Relaxed structures: amorphous Ge18Sb8Se74

A learned potential made each cell by melting and quenching, and DFT then relaxed it at 0 K.

A cell of the glass, with its volume free (Ge18Sb8Se74), relaxed in r2SCAN+rVV10:
100
Lattice="14.5228 0 0 0 14.5228 0 0 0 14.5228" pbc="T T T"
Se 0.427 5.465 0.695
Se 9.534 7.677 0.801
Se 4.376 9.428 0.795
Se 10.986 2.23 0.899
Se 7.62 3.773 0.926
Se 0.014 0.923 1.012
Se 13.026 9.103 0.952
Ge 13.317 11.477 1.026
Se 11.026 5.899 1.23
Se 11.188 12.47 1.525
Se 6.519 9.769 1.665
Sb 2.507 3.355 1.761
Se 6.767 12.103 1.862
Se 4.476 1.557 2.007
Se 4.272 5.277 2.134
Ge 12.758 1.75 2.376
Ge 5.771 3.48 2.379
Sb 9.301 3.029 2.764
Se 0.286 11.606 2.882
Se 8.416 0.571 2.984
Ge 14.057 9.339 3.093
Se 1.312 7.819 3.339
Se 13.522 3.809 3.4
Se 1.165 0.541 3.918
Se 11.903 0.142 3.95
Se 9.42 6.515 4.058
Se 4.482 8.983 4.484
Se 6.578 3.437 4.643
Se 12.25 9.09 4.621
Ge 6.943 1.091 4.735
Se 5.1 14.085 4.678
Se 8.567 8.609 4.796
Ge 0.521 2.669 4.851
Se 2.266 8.969 5.208
Ge 13.844 14.491 5.329
Se 2.494 3.852 5.391
Se 5.207 6.918 5.376
Se 7.907 11.611 5.421
Se 11.255 3.847 6.201
Ge 9.998 5.828 6.246
Se 14.333 6.02 6.25
Se 14.163 12.42 6.449
Ge 6.395 13.144 6.448
Ge 7.164 7.63 6.515
Ge 13.016 7.962 6.558
Se 13.87 1.891 6.758
Se 7.714 0.545 6.933
Se 2.736 0.361 7.23
Ge 2.973 2.702 7.444
Se 7.936 5.546 7.374
Se 3.183 11.592 7.361
Sb 9.087 10.69 7.535
Se 11.037 13.892 7.575
Se 10.979 7.474 7.689
Se 5.273 3.138 7.784
Se 10.066 2.848 7.997
Se 14.383 9.264 7.973
Sb 1.131 6.9 8.301
Se 7.101 9.151 8.306
Se 5.289 12.225 8.336
Ge 13.099 13.105 8.477
Se 4.777 6.65 9.213
Se 2.122 3.927 9.327
Se 2.014 11.896 9.36
Se 8.084 12.284 9.403
Ge 1.867 14.294 9.36
Ge 4.515 4.349 9.662
Ge 9.885 13.802 9.652
Se 14.114 0.265 9.844
Se 13.264 4.12 9.93
Sb 10.674 4.525 9.922
Se 12.422 11.369 9.989
Se 13.907 6.372 10.209
Se 8.717 1.307 10.26
Sb 5.406 0.876 10.71
Se 2.827 0.84 11.228
Se 4.035 9.602 11.196
Se 11.387 13.021 11.324
Sb 5.797 7.716 11.366
Se 5.595 3.386 11.507
Se 10.079 2.617 11.665
Se 9.097 7.509 11.742
Se 2.405 6.449 12.185
Se 11.392 7.333 12.399
Se 6.906 11.021 12.605
Se 1.326 11.154 12.75
Sb 0.538 3.918 13.021
Se 4.581 6.263 13.121
Se 5.804 0.367 13.303
Ge 4.674 10.625 13.255
Se 3.256 12.522 13.268
Se 11.581 5.285 13.442
Se 13.664 1.74 13.49
Se 14.066 12.437 13.493
Se 8.108 0.024 13.641
Se 2.783 2.902 13.778
Se 8.113 6.687 13.776
Se 1.101 7.367 13.873
Ge 7.96 12.267 14.329
Se 10.035 11.105 14.44

A cell of the glass, with its volume free (Ge18Sb8Se74), relaxed in r2SCAN+rVV10:
100
Lattice="14.5142 0 0 0 14.5142 0 0 0 14.5142" pbc="T T T"
Se 3.683 11.158 0.104
Ge 7.762 2.776 0.211
Se 7.133 10.181 0.331
Ge 9.519 10.251 0.326
Se 5.442 3.224 0.42
Se 14.286 1.421 0.576
Ge 4.718 0.972 0.685
Sb 12.126 13.012 0.773
Ge 13.785 3.589 1.462
Sb 9.532 5.471 1.457
Se 7.176 6.509 1.615
Se 12.986 7.914 1.684
Se 0.254 11.164 1.996
Se 2.79 1.011 2.085
Se 6.091 14.135 2.084
Se 1.124 4.804 2.268
Se 2.631 8.172 2.262
Se 8.727 3.161 2.356
Se 10.401 10.243 2.566
Ge 0.399 8.919 2.651
Se 9.701 13.975 3.101
Se 12.222 3.104 3.19
Se 8.731 11.752 3.179
Se 14.227 14.194 3.257
Ge 4.12 14.1 3.452
Se 3.273 11.88 3.625
Se 10.253 6.238 4.277
Ge 13.539 1.601 4.527
Ge 0.874 4.706 4.639
Ge 2.562 7.92 4.631
Se 8.346 0.455 4.709
Se 5.04 2.687 4.951
Se 0.338 8.753 5.01
Se 6.619 5.942 5.052
Se 14.277 12.709 5.114
Se 8.411 7.425 5.155
Se 2.93 5.689 5.336
Se 1.049 2.502 5.45
Se 4.086 0.593 5.636
Sb 11.7 12.856 5.637
Sb 10.17 3.916 5.701
Ge 4.268 11.274 5.692
Se 13.597 5.895 5.787
Se 6.571 11.789 5.782
Se 4.246 8.9 5.959
Se 11.895 0.936 6.085
Se 6.578 2.607 6.774
Se 12.561 4.043 6.789
Se 8.997 14.23 6.882
Ge 6.987 4.905 7.178
Se 9.2 9.937 7.239
Se 3.432 12.566 7.469
Sb 5.986 13.45 7.657
Se 11.029 8.515 7.762
Se 9.225 4.98 7.888
Se 12.269 12.015 8.044
Se 0.359 0.024 8.123
Se 1.297 7.975 8.238
Sb 9.691 11.987 8.802
Se 3.637 5.134 8.95
Se 5.809 6.219 8.86
Se 6.033 9.689 9.033
Se 0.976 3.856 9.16
Se 2.226 9.868 9.277
Se 3.789 1.313 9.405
Se 12.673 6.044 9.436
Se 11.47 1.18 9.45
Ge 1.442 1.48 9.598
Se 6.644 11.855 9.7
Ge 14.402 7.561 10.114
Ge 11.182 8.806 10.132
Sb 13.357 13.942 10.17
Se 4.173 9.197 10.388
Ge 4.16 3.405 10.51
Se 13.376 9.608 10.775
Se 9.66 10.36 10.904
Se 6.42 3.205 11.092
Sb 7.499 5.566 11.223
Se 11.189 6.65 11.173
Se 10.405 2.075 11.311
Ge 0.9 4.428 11.502
Se 0.566 0.871 11.655
Se 8.536 0.641 11.793
Se 1.215 6.737 11.9
Se 13.325 3.593 12.395
Se 2.878 3.566 12.531
Se 5.954 7.18 12.577
Se 4.16 0.104 13.04
Se 4.99 12.439 13.178
Se 2.183 9.851 13.335
Se 8.975 4.337 13.369
Se 13.95 12.697 13.42
Se 10.204 12.199 13.701
Se 9.832 8.082 13.763
Se 13.135 8.751 13.933
Se 8.508 0.552 14.131
Se 12.925 5.01 14.207
Ge 0.122 10.614 14.231
Ge 7.486 7.909 14.25
Se 12.011 0.993 14.451

A cell of the glass, with its volume free (Ge18Sb8Se74), relaxed in r2SCAN+rVV10:
100
Lattice="14.5622 0 0 0 14.5622 0 0 0 14.5622" pbc="T T T"
Se 9.183 8.659 0.413
Se 12.615 13.887 0.385
Se 13.69 10.35 0.514
Se 2.502 5.678 0.819
Se 11.233 7.495 0.873
Sb 7.934 5.9 1.351
Se 5.671 7.31 1.385
Se 5.599 13.494 1.396
Se 6.542 3.641 1.585
Se 14.417 2.772 1.689
Ge 8.482 2.364 1.873
Se 10.51 3.598 2.095
Se 7.952 11.75 2.066
Se 11.013 14.064 2.086
Ge 0.915 4.794 2.328
Se 9.702 10.134 2.268
Se 13.701 6.394 2.546
Se 4.097 6.097 2.648
Se 2.429 12.88 3.297
Ge 5.909 0.189 3.38
Se 4.153 1.807 3.445
Se 1.468 9.36 3.517
Se 4.711 9.952 3.649
Se 8.153 0.934 3.732
Se 12.268 13.129 3.901
Ge 6.649 11.266 4.051
Sb 13.537 9.249 4.258
Ge 10.55 4.31 4.397
Ge 2.606 0.331 4.555
Se 1.671 4.748 4.582
Se 9.994 6.628 4.571
Se 6.243 6.777 4.647
Se 0.334 1.016 4.75
Ge 13.999 5.646 4.792
Ge 1.646 11.297 4.89
Se 10.675 11.631 4.85
Se 12.703 3.723 5.209
Se 5.948 13.245 5.23
Se 8.087 9.963 5.455
Ge 5.033 8.596 5.596
Se 14.02 11.305 5.81
Se 9.17 3.107 5.908
Se 13.732 7.476 6.239
Se 11.224 0.353 6.578
Se 6.771 5.668 6.62
Se 3.103 7.644 6.561
Se 3.227 0.52 6.843
Ge 9.088 6.297 6.801
Se 3 11.496 6.832
Ge 10.585 12.678 7.014
Ge 0.913 1.037 7.06
Se 6.445 9.743 7.137
Se 10.064 4.356 7.703
Ge 2.497 9.481 7.94
Se 0.275 3.133 7.986
Se 8.469 12.704 8.142
Se 9.532 8.101 8.3
Se 14.403 13.866 8.26
Se 6.707 2.504 8.352
Se 3.691 4.646 8.558
Se 10.943 1.225 8.736
Se 0.297 8.953 8.745
Se 11.732 11.402 8.684
Se 11.657 7.412 9.126
Ge 2.06 3.252 9.52
Sb 8.475 0.978 9.774
Ge 5.66 4.078 9.768
Se 3.915 9.752 9.82
Ge 9.863 12.041 10
Se 3.036 1.172 10.073
Se 6.617 6.258 10.128
Se 0.167 10.621 10.408
Sb 1.06 14.108 10.542
Se 8.799 3.241 11.031
Se 12.219 4.321 11.188
Se 1.2 4.546 11.306
Se 11.598 6.618 11.321
Se 8.822 10.38 11.315
Ge 2.179 9.963 11.458
Se 13.807 1.1 11.589
Se 10.327 13.709 11.609
Se 5.641 3.052 11.975
Se 6.514 13.458 12.274
Se 10.643 3.126 12.456
Sb 5.853 6.287 12.605
Se 5.699 9.071 12.608
Ge 0.541 2.742 12.681
Se 1.972 7.978 12.737
Se 2.875 11.534 13.082
Sb 8.627 12.184 13.196
Se 8.283 5.976 13.329
Se 3.878 3.633 13.497
Se 2.452 1.83 13.814
Se 12.344 11.904 13.765
Sb 6.296 0.706 14.083
Se 12.912 8.426 14.055
Se 13.591 3.743 14.263
Sb 3.612 9.33 14.266
Se 8.858 1.005 14.497
Se 6.69 10.251 14.537

A cell of the glass, with its volume free (Ge18Sb8Se74), relaxed in r2SCAN+rVV10:
100
Lattice="14.5338 0 0 0 14.5338 0 0 0 14.5338" pbc="T T T"
Se 10.507 0.379 0.01
Se 5.052 10.225 0.046
Se 13.606 7.057 0.418
Se 13.265 3.375 0.542
Se 5.081 14.352 0.518
Se 8.402 8.49 0.605
Se 11.484 10.498 0.793
Se 3.184 5.576 0.909
Se 0.574 10.246 1.225
Se 6.542 4.041 1.472
Se 2.894 7.728 1.86
Ge 10.029 1.009 2.286
Se 13.589 0.244 2.634
Ge 4.563 4.588 2.63
Se 9.934 3.357 2.657
Se 2.293 13.196 2.702
Se 7.786 0.452 2.797
Se 11.009 7.083 2.796
Se 5.002 7.974 2.814
Ge 11.901 9.337 2.792
Sb 1.153 3.646 2.941
Se 14.27 9.049 3.111
Se 3.309 11.108 3.092
Ge 7.672 2.83 3.16
Se 3.531 2.612 3.396
Se 8.792 7.417 3.523
Sb 14.475 12.519 3.675
Se 11.559 0.058 3.86
Se 1.235 5.825 4.371
Se 4.958 6.205 4.357
Se 10.729 10.614 4.462
Se 6.884 10.94 4.677
Se 14.479 2.499 4.995
Ge 4.6 11.59 5.073
Se 6.86 3.395 5.295
Sb 2.297 0.376 5.471
Se 8.47 6.815 5.749
Se 4.732 13.826 5.673
Se 12.926 8.247 6.029
Se 11.119 3.122 6.117
Se 8.857 14.325 6.052
Ge 0.941 4.312 6.167
Se 12.303 10.557 6.209
Se 0.611 13.047 6.157
Se 0.674 8.512 6.504
Ge 7.154 9.976 6.816
Se 3.071 3.549 7.025
Se 3.764 10.41 7.006
Se 9.084 8.64 7.122
Sb 8.27 2.196 7.195
Se 5.248 8.597 7.16
Se 10.291 4.982 7.582
Se 12.324 1.862 7.683
Sb 11.496 13.902 7.826
Se 2.268 1.518 7.873
Se 14.068 5.041 7.945
Ge 7.888 13.657 8.111
Se 6.023 4.833 8.375
Ge 0.542 7.128 8.429
Se 6.338 0.829 8.467
Se 7.336 11.429 8.689
Se 2.833 6.709 8.931
Se 13.841 10.427 9.543
Se 13.583 14.006 9.503
Se 11.173 4.523 9.647
Se 7.575 6.066 9.603
Se 9.669 14.068 9.678
Se 11.594 10.939 9.917
Se 13.811 8.105 10.162
Sb 4.319 4.174 10.342
Se 9.716 2.888 10.51
Se 4.516 9.869 10.58
Ge 3.441 7.775 10.974
Ge 7.989 4.36 11.222
Se 13.927 3.024 11.261
Sb 12.149 14.381 11.588
Se 6.186 2.907 11.678
Se 7.736 9.082 11.675
Se 5.92 13.197 11.735
Se 14.374 5.269 11.781
Se 3.01 1.256 11.992
Se 4.784 6.115 11.963
Se 11.169 7.713 12.067
Se 11.546 11.817 12.068
Se 2.012 8.484 12.748
Ge 3.586 10.279 12.717
Se 2.257 12.221 12.893
Ge 9.004 7.594 13.04
Ge 4.002 13.843 12.999
Ge 12.492 6.003 13.149
Ge 14.46 2.114 13.405
Se 8.365 5.354 13.354
Se 14.072 14.318 13.358
Se 8.527 1.145 13.554
Ge 7.268 10.084 13.794
Ge 7.03 13.786 13.776
Se 2.26 2.377 13.912
Se 11.324 4.091 13.905
Sb 13.407 9.454 13.925
Se 8.438 12.036 14.51

A cell of the glass, with its volume free (Ge18Sb8Se74), relaxed in r2SCAN+rVV10:
100
Lattice="14.5243 0 0 0 14.5243 0 0 0 14.5243" pbc="T T T"
Se 5.859 7.274 0.106
Ge 0.89 1.454 0.168
Sb 2.171 6.911 0.295
Se 14.068 6.859 0.264
Se 13.06 1.539 0.544
Se 6.38 11.167 0.452
Se 2.729 9.515 0.643
Se 14.214 10.629 0.564
Sb 11.632 10.806 0.852
Ge 5.056 9.321 1.085
Se 1.496 3.469 1.309
Se 1.648 14.041 1.311
Sb 8.982 8.262 1.423
Se 5.314 4.05 1.644
Se 10.236 13.817 1.855
Ge 13.844 3.061 2.237
Ge 6.257 6.167 2.203
Se 6.71 0.352 2.355
Se 12.541 5.036 2.734
Se 11.048 9.171 2.778
Se 10.269 1.422 2.879
Se 8.525 6.116 2.851
Ge 0.107 10.758 2.905
Ge 0.361 14.184 3.346
Se 5.793 9.262 3.356
Se 2.352 11.482 3.444
Se 13.122 12.527 3.542
Se 4.786 0.752 3.649
Se 1.879 7.757 3.753
Se 14.152 8.574 3.781
Ge 5.308 3.044 3.878
Se 4.925 7.15 3.906
Ge 8.211 1.115 4.02
Se 14.052 1.72 4.19
Se 11.312 4.573 4.696
Se 7.47 3.264 4.816
Se 3.311 3.834 4.838
Se 1.816 13.226 4.963
Se 6.969 12.341 5.091
Se 0.355 4.637 5.6
Se 8.387 14.039 5.844
Sb 1.547 6.845 6.225
Ge 12.803 5.152 6.545
Se 5.118 12.789 6.452
Se 11.476 0.477 6.624
Se 3.781 5.459 6.553
Se 7.325 6.627 6.747
Sb 11.142 12.433 6.662
Se 3.97 9.169 6.756
Se 0.487 0.955 7.166
Se 12.537 7.442 7.249
Sb 9.403 5.47 7.743
Ge 5.091 10.935 7.916
Se 6.204 3.059 8.035
Se 13.31 12.172 8.059
Se 12.107 3.666 8.263
Ge 13.113 14.522 8.303
Se 2.915 2.827 8.351
Se 8.484 3.104 8.506
Se 2.299 0.508 8.616
Se 4.043 7.758 8.644
Se 7.163 10.023 8.614
Ge 6.448 7.729 8.654
Se 9.62 12.624 8.846
Se 0.944 5.661 9.182
Ge 13.929 7.401 9.224
Se 0.74 9.408 9.182
Se 3.462 11.739 9.453
Sb 14.237 3.232 9.798
Ge 4.725 2.799 9.893
Se 9.481 6.744 10.029
Se 10.484 10.882 10.123
Se 12.757 0.869 10.426
Se 4.864 0.469 10.561
Se 7.211 6.622 10.62
Se 12.636 7.436 11.174
Se 0.577 10.081 11.431
Se 14.059 12.181 11.371
Se 7.378 1.798 11.486
Ge 4.618 11.523 11.49
Se 6.816 12.415 11.546
Se 4.378 4.139 11.827
Se 4.965 9.236 11.947
Se 11.766 11.87 11.856
Se 8.829 3.603 12.199
Se 13.611 4.018 12.245
Se 2.034 6.922 12.195
Se 1.395 1.308 12.364
Ge 3.494 0.229 12.542
Ge 14.284 6.267 12.484
Sb 7.294 10.127 12.728
Se 10.394 0.246 12.779
Ge 5.851 2.728 13.067
Se 3.108 12.476 13.052
Se 10.749 2.475 13.221
Se 10.856 9.229 13.371
Se 10.419 7.05 14.194
Se 7.442 3.908 14.35
Se 4.71 1.128 14.374
Se 8.89 14 14.462

A cell of the glass, with its volume free (Ge18Sb8Se74), relaxed in r2SCAN+rVV10:
100
Lattice="14.5374 0 0 0 14.5374 0 0 0 14.5374" pbc="T T T"
Se 11.944 11.081 0.23
Se 4.612 13.917 0.172
Se 3.371 7.217 0.328
Se 11.361 4.561 0.664
Se 8.846 2.867 0.832
Se 13.162 2.862 0.794
Se 7.95 11.862 0.945
Se 7.076 1.262 0.992
Se 7.092 6.921 0.964
Se 1.759 4.511 1.711
Se 6.083 5.017 1.839
Se 1.18 1.225 1.87
Se 14.354 5.836 1.885
Se 1.229 13.382 1.913
Ge 8.208 13.952 2.046
Se 10.583 8.545 2.234
Sb 9.288 6.328 2.263
Ge 3.597 13.339 2.251
Se 0.576 7.931 2.579
Se 10.405 0.052 2.654
Se 4.22 11.091 2.657
Ge 6.613 11.402 2.901
Ge 9.59 2.248 3.009
Se 4.781 6.122 3.526
Se 4.129 0.407 3.925
Se 11.198 3.655 4.042
Sb 2.981 4.308 4.049
Se 0.359 1.644 4.069
Se 7.07 9.471 4.063
Se 11.392 11.426 4.056
Se 7.126 13.387 4.079
Se 7.845 2.482 4.616
Sb 9.757 9.424 4.563
Se 8.428 6.416 4.731
Ge 0.363 7.338 4.839
Ge 2.084 0.358 5.128
Ge 9.259 4.268 5.337
Se 12.922 6.208 5.474
Se 1.304 12.675 5.484
Se 2.095 6.026 5.823
Se 11.91 0.043 5.856
Se 14.447 9.408 5.988
Se 5.52 4.727 6.156
Ge 11.159 12.355 6.224
Se 4.975 12.237 6.812
Se 2.972 1.482 7.021
Se 9.014 11.748 6.958
Ge 13.021 7.87 7.186
Se 13.58 2.862 7.322
Se 5.063 6.747 7.276
Se 10.744 8.203 7.388
Se 9.823 4.197 7.634
Se 2.27 9.573 7.692
Sb 2.488 12.187 7.754
Ge 12.66 0.726 7.99
Se 7.26 7.083 8.099
Se 12.488 11.592 8.077
Se 5.907 3.421 8.16
Ge 1.017 1.964 8.288
Sb 6.059 10.762 8.551
Ge 7.751 4.781 8.704
Sb 10.388 10.324 8.947
Se 0.114 14.455 9.057
Se 14.225 7.421 9.19
Se 10.696 0.766 9.347
Se 4.044 9.403 9.366
Se 6.609 14.335 9.479
Se 2.098 3.523 9.709
Se 12.746 5.837 10.087
Se 9.664 7.185 10.504
Se 5.811 12.519 10.761
Se 8.163 4.536 11.038
Se 12.389 9.726 11.056
Se 3.543 13.026 11.227
Se 7.685 0.828 11.297
Se 13.169 2.719 11.329
Ge 11.127 14.059 11.345
Se 4.447 6.545 11.529
Se 9.507 12.308 11.483
Se 6.586 2.867 11.646
Ge 0.874 3.306 11.723
Se 8.018 8.522 11.659
Se 13.214 12.961 11.714
Se 1.663 9.265 11.955
Sb 11.648 7.054 12.207
Ge 10.926 10.69 12.618
Se 0.848 5.441 12.708
Ge 3.77 8.406 12.856
Se 10.522 4.74 13.044
Se 10.547 0.833 13.233
Se 2.036 1.827 13.216
Se 5.345 10.176 13.18
Ge 3.149 5.481 13.252
Ge 12.749 1.63 13.387
Se 9.293 9.109 13.528
Se 14.195 14.262 13.458
Sb 3.394 11.884 13.61
Se 3.92 3.258 13.655
Se 0.283 8.815 13.807
Se 14.237 11.047 14.434
